Relaxed point defects in Y7CaAsSi3O20 (P1)

Each is one defect in a periodic cell, named by the atoms that it adds and removes. Nearby atoms may have rearranged, and its site needn't be the most stable one. Unless it was free, the lattice is the bulk crystal's, which may come from another functional.

One O vacancy (As3Ca3O59Si9Y21), relaxed in r2SCAN:
95
Lattice="-5.0415 -2.377 8.9098 -10.8646 6.1541 0.0071 8.5595 -18.4709 -0.0026" pbc="T T T"
Y 7.063 -17.285 0.242
Y 4.252 -11.076 0.187
Y 1.401 -4.927 0.214
O 2.859 -14.33 0.536
O 0.003 -8.121 0.51
O -2.866 -1.915 0.615
O 3.135 -9.088 0.847
O 5.977 -15.266 0.883
O 0.302 -2.921 0.861
O -1.977 -12.167 1.182
O -4.796 -5.992 1.169
O -7.689 0.144 1.197
O 2.317 -11.819 1.342
Y 1.143 -9.902 1.404
O -0.538 -5.645 1.429
Y -1.717 -3.708 1.395
Y 3.994 -16.128 1.47
O 0.338 -13.767 1.504
O -2.518 -7.618 1.509
O -5.373 -1.427 1.516
As 1.97 -13.446 1.652
As -0.891 -7.285 1.66
O -3.334 0.458 1.686
As -3.723 -1.254 1.986
Si -1.822 -11.446 2.646
Si -4.678 -5.269 2.635
O -0.565 -10.444 2.734
O -3.454 -4.216 2.749
Si -7.555 0.854 2.666
O -3.258 -10.653 2.825
O -6.143 -4.53 2.789
O -9.007 1.626 2.813
O -6.318 1.884 2.776
Y -6.952 -2.379 2.949
Y -4.106 -8.515 2.975
Y -9.805 3.776 2.979
O 2.579 -13.69 3.188
O -0.261 -7.572 3.183
O -8.712 -3.531 3.426
O -11.592 2.674 3.438
O -5.865 -9.633 3.493
O -1.732 -12.612 3.786
O -4.56 -6.423 3.785
O -7.472 -0.306 3.811
Y -4.971 -11.609 4.196
Y -7.805 -5.521 4.247
Y -10.67 0.623 4.206
Ca 3.092 -15.489 4.743
Ca 0.296 -9.352 4.738
Ca -2.546 -3.293 4.79
O -0.122 -14.565 4.972
O -3.025 -8.412 4.982
O -5.833 -2.26 4.961
O 4.044 -17.719 5.348
O 1.226 -11.528 5.394
O -1.663 -5.404 5.356
O -4.418 -13.423 5.584
O -7.218 -7.243 5.678
O -10.123 -1.031 5.706
Y -0.694 -12.493 5.831
Y -3.588 -6.377 5.855
Y -6.438 -0.216 5.858
O -4.189 -10.546 6.007
O -1.494 -10.377 6.038
O -7.033 -4.37 6.033
O -9.908 1.792 5.994
O 1.343 -16.552 6.08
Si -0.062 -15.704 6.132
Si -2.905 -9.554 6.136
O -4.348 -4.235 6.077
Si -5.751 -3.387 6.135
Si -3.827 -13.763 7.078
O -2.244 -13.425 7.243
Si -6.68 -7.61 7.162
Si -9.543 -1.452 7.161
O -4.141 -15.371 7.341
O -5.089 -7.3 7.33
O -7.954 -1.149 7.327
Y -5.907 -11.215 7.364
O -7.026 -9.207 7.421
Y -8.723 -4.995 7.433
O -9.884 -3.048 7.352
Y -11.57 1.072 7.367
O 0.053 -14.994 7.599
O -2.773 -8.829 7.596
O -5.622 -2.65 7.588
O -10.73 -5.738 7.94
O -13.582 0.407 7.938
O -7.904 -11.928 7.951
O -4.67 -12.924 8.212
O -7.516 -6.745 8.274
O -10.374 -0.641 8.316
Y -9.009 -9.925 8.501
Y -11.811 -3.725 8.527
Y -14.683 2.424 8.494
